Relaxed crystal structures

LiPdH2 (I41/amd), relaxed in r2SCAN:
{"group": "I4_1/amd", "origin": 1, "cell": {"a": 3.927, "c": 8.499}, "sites": [["Li", "4a", 0, 0, 0], ["Pd", "4b", 0, 0, 0.5], ["H", "8e", 0, 0, 0.2866]]}

Li3Pd2H3 (I4/mmm), relaxed in r2SCAN:
{"group": "I4/mmm", "cell": {"a": 3.017, "c": 17.37}, "sites": [["H", "2a", 0, 0, 0], ["Pd", "4e", 0, 0, 0.0985], ["H", "4e", 0, 0, 0.1959], ["Li", "2b", 0, 0, 0.5], ["Li", "4e", 0, 0, 0.3123]]}

Li3Pd2H3 (P63/mmc), relaxed in r2SCAN:
{"group": "P6_3/mmc", "cell": {"a": 3.393, "c": 17.524}, "sites": [["H", "2c", "1/3", "2/3", 0.25], ["Li", "2d", "1/3", "2/3", 0.75], ["Pd", "4f", "1/3", "2/3", 0.1517], ["H", "4f", "1/3", "2/3", 0.0554], ["Li", "4f", "1/3", "2/3", 0.9404]]}

Li3Pd2H3 (I4/mmm), no spin, relaxed in r2SCAN:
{"group": "I4/mmm", "cell": {"a": 3.033, "c": 17.274}, "sites": [["Li", "2a", 0, 0, 0], ["Li", "4e", 0, 0, 0.1874], ["Pd", "4e", 0, 0, 0.4013], ["H", "2b", 0, 0, 0.5], ["H", "4e", 0, 0, 0.3038]]}

Li3Pd2H3 (Pmmm), relaxed in r2SCAN:
{"group": "Pmmm", "cell": {"a": 4.088, "b": 4.237, "c": 14.457}, "sites": [["Pd", "1a", 0, 0, 0], ["Pd", "1f", 0.5, 0.5, 0], ["H", "2q", 0, 0, 0.1234], ["H", "2t", 0.5, 0.5, 0.1217], ["Li", "2r", 0, 0.5, 0.1187], ["Li", "2s", 0.5, 0, 0.1196], ["Pd", "2q", 0, 0, 0.2426], ["Pd", "2t", 0.5, 0.5, 0.2407], ["H", "2q", 0, 0, 0.3628], ["H", "2t", 0.5, 0.5, 0.3575], ["Li", "2r", 0, 0.5, 0.3428], ["Li", "2s", 0.5, 0, 0.3637], ["Li", "1c", 0, 0, 0.5], ["H", "1d", 0.5, 0, 0.5]]}

Li13Pd10H13 (Pmmm), relaxed in r2SCAN:
{"group": "Pmmm", "cell": {"a": 4.153, "b": 4.207, "c": 21.29}, "sites": [["Pd", "1a", 0, 0, 0], ["Pd", "1f", 0.5, 0.5, 0], ["H", "2q", 0, 0, 0.0819], ["H", "2t", 0.5, 0.5, 0.0826], ["Li", "2r", 0, 0.5, 0.0812], ["Li", "2s", 0.5, 0, 0.0812], ["Pd", "2q", 0, 0, 0.1636], ["Pd", "2t", 0.5, 0.5, 0.1632], ["H", "2q", 0, 0, 0.2465], ["H", "2t", 0.5, 0.5, 0.2449], ["Li", "2r", 0, 0.5, 0.2431], ["Li", "2s", 0.5, 0, 0.2438], ["Pd", "2q", 0, 0, 0.3271], ["Pd", "2t", 0.5, 0.5, 0.3251], ["H", "2q", 0, 0, 0.4086], ["H", "2t", 0.5, 0.5, 0.4033], ["Li", "2r", 0, 0.5, 0.3934], ["Li", "2s", 0.5, 0, 0.4077], ["Li", "1c", 0, 0, 0.5], ["H", "1d", 0.5, 0, 0.5]]}

Li21Pd16H21 (Pmmm), relaxed in r2SCAN:
{"group": "Pmmm", "cell": {"a": 4.133, "b": 8.381, "c": 17.892}, "sites": [["H", "1a", 0, 0, 0], ["H", "1e", 0, 0.5, 0], ["H", "2o", 0.5, 0.2495, 0], ["Li", "1b", 0.5, 0, 0], ["Li", "1f", 0.5, 0.5, 0], ["Li", "2m", 0, 0.2483, 0], ["Pd", "2q", 0, 0, 0.0982], ["Pd", "2r", 0, 0.5, 0.0971], ["Pd", "4v", 0.5, 0.2492, 0.0974], ["H", "2q", 0, 0, 0.1988], ["H", "2r", 0, 0.5, 0.1956], ["H", "4v", 0.5, 0.2483, 0.1964], ["Li", "2s", 0.5, 0, 0.1944], ["Li", "2t", 0.5, 0.5, 0.1937], ["Li", "4u", 0, 0.2491, 0.1937], ["Pd", "2q", 0, 0, 0.2949], ["Pd", "2r", 0, 0.5, 0.2912], ["Pd", "4v", 0.5, 0.2485, 0.2922], ["H", "2q", 0, 0, 0.3915], ["H", "2r", 0, 0.5, 0.3867], ["H", "4v", 0.5, 0.2531, 0.3866], ["Li", "2s", 0.5, 0, 0.3914], ["Li", "2t", 0.5, 0.5, 0.3797], ["Li", "4u", 0, 0.2564, 0.3773], ["Li", "1c", 0, 0, 0.5], ["H", "1d", 0.5, 0, 0.5]]}

Li5Pd3H5 (P4/mmm), relaxed in r2SCAN:
{"group": "P4/mmm", "cell": {"a": 3.073, "c": 13.694}, "sites": [["H", "1a", 0, 0, 0], ["Li", "1c", 0.5, 0.5, 0], ["Pd", "2g", 0, 0, 0.1237], ["H", "2g", 0, 0, 0.2456], ["Li", "2h", 0.5, 0.5, 0.2328], ["Pd", "1d", 0.5, 0.5, 0.5], ["H", "2h", 0.5, 0.5, 0.3777], ["Li", "2g", 0, 0, 0.3901]]}

Li21Pd16H21 (I4/mmm), relaxed in r2SCAN:
{"group": "I4/mmm", "cell": {"a": 2.984, "c": 128.673}, "sites": [["H", "2a", 0, 0, 0], ["Li", "2b", 0, 0, 0.5], ["Pd", "4e", 0, 0, 0.0135], ["Pd", "4e", 0, 0, 0.0404], ["Pd", "4e", 0, 0, 0.0674], ["Pd", "4e", 0, 0, 0.0943], ["Pd", "4e", 0, 0, 0.1213], ["Pd", "4e", 0, 0, 0.1482], ["Pd", "4e", 0, 0, 0.3108], ["Pd", "4e", 0, 0, 0.2298], ["H", "4e", 0, 0, 0.027], ["H", "4e", 0, 0, 0.0539], ["H", "4e", 0, 0, 0.0808], ["H", "4e", 0, 0, 0.1078], ["H", "4e", 0, 0, 0.135], ["H", "4e", 0, 0, 0.1615], ["H", "4e", 0, 0, 0.3238], ["H", "4e", 0, 0, 0.2977], ["H", "4e", 0, 0, 0.2167], ["H", "4e", 0, 0, 0.2428], ["Li", "4e", 0, 0, 0.473], ["Li", "4e", 0, 0, 0.4461], ["Li", "4e", 0, 0, 0.4191], ["Li", "4e", 0, 0, 0.3922], ["Li", "4e", 0, 0, 0.3654], ["Li", "4e", 0, 0, 0.3398], ["Li", "4e", 0, 0, 0.1769], ["Li", "4e", 0, 0, 0.2011], ["Li", "4e", 0, 0, 0.2823], ["Li", "4e", 0, 0, 0.2583]]}

Li21Pd16H21 (I4/mmm), relaxed in r2SCAN:
{"group": "I4/mmm", "cell": {"a": 2.926, "c": 131.462}, "sites": [["H", "2a", 0, 0, 0], ["Li", "2b", 0, 0, 0.5], ["Pd", "4e", 0, 0, 0.0133], ["Pd", "4e", 0, 0, 0.0399], ["Pd", "4e", 0, 0, 0.0665], ["Pd", "4e", 0, 0, 0.0931], ["Pd", "4e", 0, 0, 0.1197], ["Pd", "4e", 0, 0, 0.1463], ["Pd", "4e", 0, 0, 0.173], ["Pd", "4e", 0, 0, 0.1995], ["H", "4e", 0, 0, 0.0266], ["H", "4e", 0, 0, 0.0532], ["H", "4e", 0, 0, 0.0798], ["H", "4e", 0, 0, 0.1064], ["H", "4e", 0, 0, 0.1329], ["H", "4e", 0, 0, 0.1596], ["H", "4e", 0, 0, 0.1865], ["H", "4e", 0, 0, 0.2125], ["H", "4e", 0, 0, 0.2727], ["H", "4e", 0, 0, 0.2425], ["Li", "4e", 0, 0, 0.4734], ["Li", "4e", 0, 0, 0.4468], ["Li", "4e", 0, 0, 0.4202], ["Li", "4e", 0, 0, 0.3936], ["Li", "4e", 0, 0, 0.367], ["Li", "4e", 0, 0, 0.3404], ["Li", "4e", 0, 0, 0.3139], ["Li", "4e", 0, 0, 0.2882], ["Li", "4e", 0, 0, 0.2275], ["Li", "4e", 0, 0, 0.2575]]}
